Relaxed crystal structures

HgZnSi2P4 (I-4), relaxed in r2SCAN:
{"group": "I-4", "cell": {"a": 5.509, "c": 10.544}, "sites": [["Zn", "2a", 0, 0, 0], ["Hg", "2c", 0, 0.5, 0.25], ["Si", "2b", 0, 0, 0.5], ["Si", "2d", 0, 0.5, 0.75], ["P", "8g", 0.2193, 0.2619, 0.6196]]}
